Relaxed structures: At

In a sheet of pure At, one At atom in 32 was replaced by Se or Te. All runs used one cell of 32 atoms, in which the atoms and the in-plane lattice relaxed.

A sheet of At, relaxed in r2SCAN (doubtful: the k-mesh, or the interpolation on it, may be too coarse):
32
Lattice="0 -20.8141 0 17.9615 10.4071 0 0 0 13" pbc="T T F"
At 1.458 -16.906 6.5
At 5.948 -16.906 6.5
At 3.033 -14.315 6.5
At 7.523 -14.315 6.5
At 0.787 -11.703 6.5
At 5.278 -11.703 6.5
At 9.768 -11.703 6.5
At 14.258 -11.703 6.5
At 3.703 -9.112 6.5
At 8.193 -9.112 6.5
At 12.684 -9.112 6.5
At 17.174 -9.112 6.5
At 1.458 -6.499 6.5
At 5.948 -6.499 6.5
At 10.439 -6.499 6.5
At 14.929 -6.499 6.5
At 3.033 -3.908 6.5
At 7.523 -3.908 6.5
At 12.013 -3.908 6.5
At 16.504 -3.908 6.5
At 0.787 -1.295 6.5
At 5.278 -1.295 6.5
At 9.768 -1.295 6.5
At 14.258 -1.295 6.5
At 3.703 1.295 6.5
At 8.193 1.295 6.5
At 12.684 1.295 6.5
At 17.174 1.295 6.5
At 10.439 3.908 6.5
At 14.929 3.908 6.5
At 12.013 6.499 6.5
At 16.504 6.499 6.5

A sheet of At, relaxed in PBEsol (doubtful: the k-mesh, or the interpolation on it, may be too coarse):
32
Lattice="0 -20.4138 0 17.2114 10.2069 0 0 0 13" pbc="T T F"
At 1.293 -16.589 6.5
At 5.596 -16.589 6.5
At 3.01 -14.032 6.5
At 7.313 -14.032 6.5
At 0.858 -11.485 6.5
At 5.161 -11.485 6.5
At 9.464 -11.485 6.5
At 13.767 -11.485 6.5
At 3.445 -8.929 6.5
At 7.747 -8.929 6.5
At 12.05 -8.929 6.5
At 16.353 -8.929 6.5
At 1.293 -6.382 6.5
At 5.596 -6.382 6.5
At 9.899 -6.382 6.5
At 14.202 -6.382 6.5
At 3.01 -3.825 6.5
At 7.313 -3.825 6.5
At 11.615 -3.825 6.5
At 15.918 -3.825 6.5
At 0.858 -1.278 6.5
At 5.161 -1.278 6.5
At 9.464 -1.278 6.5
At 13.767 -1.278 6.5
At 3.445 1.278 6.5
At 7.747 1.278 6.5
At 12.05 1.278 6.5
At 16.353 1.278 6.5
At 9.899 3.825 6.5
At 14.202 3.825 6.5
At 11.615 6.382 6.5
At 15.918 6.382 6.5

Se substituting for At in a sheet of At, 1 in 32, spin-polarized, relaxed in r2SCAN (doubtful: the cells may differ in a second way, such as a distortion that only some of them made, so their differences needn't come from the stated change):
32
Lattice="-0.0006 -20.6301 0 18.7012 10.3156 0 0 0 13" pbc="T T F"
At 6.415 -16.756 6.5
At 1.731 -16.73 6.5
At 3.479 -14.153 6.5
At 8.175 -14.178 6.5
Se 0.599 -11.604 6.5
At 5.244 -11.606 6.5
At 9.933 -11.603 6.5
At 14.641 -11.601 6.5
At 3.478 -9.053 6.5
At 8.177 -9.032 6.5
At 12.879 -9.048 6.5
At 17.484 -8.922 6.5
At 1.734 -6.478 6.5
At 6.413 -6.453 6.5
At 11.105 -6.48 6.5
At 15.951 -6.247 6.5
At 3.444 -3.868 6.5
At 8.139 -3.865 6.5
At 12.818 -3.902 6.5
At 17.772 -3.509 6.5
At 0.41 -1.29 6.5
At 5.178 -1.29 6.5
At 9.886 -1.289 6.5
At 14.535 -1.29 6.5
At 17.772 0.931 6.5
At 3.447 1.29 6.5
At 8.136 1.288 6.5
At 12.819 1.321 6.5
At 15.949 3.667 6.5
At 11.105 3.901 6.5
At 17.482 6.348 6.5
At 12.88 6.469 6.5

Se substituting for At in a sheet of At, 1 in 32, spin-polarized, relaxed in PBEsol (doubtful: the cells may differ in a second way, such as a distortion that only some of them made, so their differences needn't come from the stated change):
32
Lattice="-0.0006 -20.2956 0 17.2709 10.1483 0 0 0 13" pbc="T T F"
At 5.681 -16.479 6.5
At 1.381 -16.437 6.5
At 7.551 -13.953 6.5
At 3.176 -13.878 6.5
Se 0.788 -11.416 6.5
At 5.072 -11.416 6.5
At 9.397 -11.416 6.5
At 13.742 -11.415 6.5
At 3.179 -8.954 6.5
At 7.555 -8.879 6.5
At 11.91 -8.894 6.5
At 16.14 -8.778 6.5
At 1.382 -6.396 6.5
At 5.682 -6.354 6.5
At 10.048 -6.365 6.5
At 14.487 -6.146 6.5
At 3.164 -3.807 6.5
At 7.5 -3.799 6.5
At 11.868 -3.821 6.5
At 16.419 -3.481 6.5
At 0.615 -1.267 6.5
At 4.984 -1.269 6.5
At 9.364 -1.269 6.5
At 13.698 -1.269 6.5
At 16.419 0.946 6.5
At 3.167 1.271 6.5
At 7.504 1.262 6.5
At 11.87 1.284 6.5
At 14.486 3.61 6.5
At 10.049 3.827 6.5
At 16.138 6.243 6.5
At 11.909 6.356 6.5

Te substituting for At in a sheet of At, 1 in 32, spin-polarized, relaxed in r2SCAN (doubtful: the cells may differ in a second way, such as a distortion that only some of them made, so their differences needn't come from the stated change):
32
Lattice="0 -20.7404 0 18.6342 10.3702 0 0 0 13" pbc="T T F"
At 6.411 -16.853 6.5
At 1.734 -16.848 6.5
At 3.477 -14.258 6.5
At 8.139 -14.25 6.5
Te 0.758 -11.665 6.5
At 5.219 -11.662 6.5
At 9.883 -11.665 6.5
At 14.555 -11.666 6.5
At 3.478 -9.071 6.5
At 8.14 -9.08 6.5
At 12.802 -9.108 6.5
At 17.406 -9.003 6.5
At 1.737 -6.485 6.5
At 6.414 -6.473 6.5
At 11.062 -6.513 6.5
At 15.813 -6.366 6.5
At 3.466 -3.876 6.5
At 8.122 -3.872 6.5
At 12.768 -3.931 6.5
At 17.687 -3.612 6.5
At 0.441 -1.296 6.5
At 5.183 -1.295 6.5
At 9.867 -1.299 6.5
At 14.467 -1.3 6.5
At 17.685 1.017 6.5
At 3.468 1.284 6.5
At 8.119 1.278 6.5
At 12.769 1.331 6.5
At 15.813 3.766 6.5
At 11.061 3.919 6.5
At 17.402 6.41 6.5
At 12.799 6.518 6.5

Te substituting for At in a sheet of At, 1 in 32, spin-polarized, relaxed in PBEsol (doubtful: the cells may differ in a second way, such as a distortion that only some of them made, so their differences needn't come from the stated change):
32
Lattice="-0.0002 -20.3684 0 17.279 10.1844 0 0 0 13" pbc="T T F"
At 5.706 -16.559 6.5
At 1.382 -16.523 6.5
At 3.214 -13.967 6.5
At 7.554 -14.011 6.5
Te 0.92 -11.458 6.5
At 5.106 -11.458 6.5
At 9.385 -11.457 6.5
At 13.721 -11.456 6.5
At 3.219 -8.948 6.5
At 7.56 -8.905 6.5
At 11.873 -8.943 6.5
At 16.135 -8.839 6.5
At 1.383 -6.391 6.5
At 5.705 -6.356 6.5
At 10.042 -6.386 6.5
At 14.424 -6.253 6.5
At 3.184 -3.812 6.5
At 7.523 -3.794 6.5
At 11.875 -3.848 6.5
At 16.374 -3.575 6.5
At 0.634 -1.272 6.5
At 5.009 -1.276 6.5
At 9.396 -1.273 6.5
At 13.698 -1.272 6.5
At 16.38 1.033 6.5
At 7.527 1.246 6.5
At 3.191 1.264 6.5
At 11.881 1.303 6.5
At 14.423 3.709 6.5
At 10.041 3.839 6.5
At 16.129 6.296 6.5
At 11.868 6.398 6.5
